Relaxed crystal structures

RbI (F-43m), relaxed in r2SCAN:
{"group": "F-43m", "cell": {"a": 8.295}, "sites": [["Rb", "4a", 0, 0, 0], ["I", "4c", 0.25, 0.25, 0.25]]}
